Relaxed crystal structures

Ca2MgSb2 (Pnma), relaxed in r2SCAN+rVV10:
{"group": "Pnma", "cell": {"a": 7.264, "b": 4.64, "c": 17.452}, "sites": [["Ca", "4c", 0.0374, 0.25, 0.2274], ["Ca", "4c", 0.2368, 0.25, 0.447], ["Mg", "4c", 0.1326, 0.25, 0.6502], ["Sb", "4c", 0.2607, 0.25, 0.0732], ["Sb", "4c", 0.2446, 0.25, 0.8148]]}

PbSnS3 (Pnma), relaxed in r2SCAN+rVV10:
{"group": "Pnma", "cell": {"a": 11.806, "b": 3.81, "c": 10.556}, "sites": [["Sn", "4c", 0.0302, 0.25, 0.151], ["Pb", "4c", 0.1696, 0.25, 0.499], ["S", "4c", -0.058, 0.25, 0.368], ["S", "4c", 0.109, 0.25, 0.9261], ["S", "4c", 0.3373, 0.25, 0.7146]]}
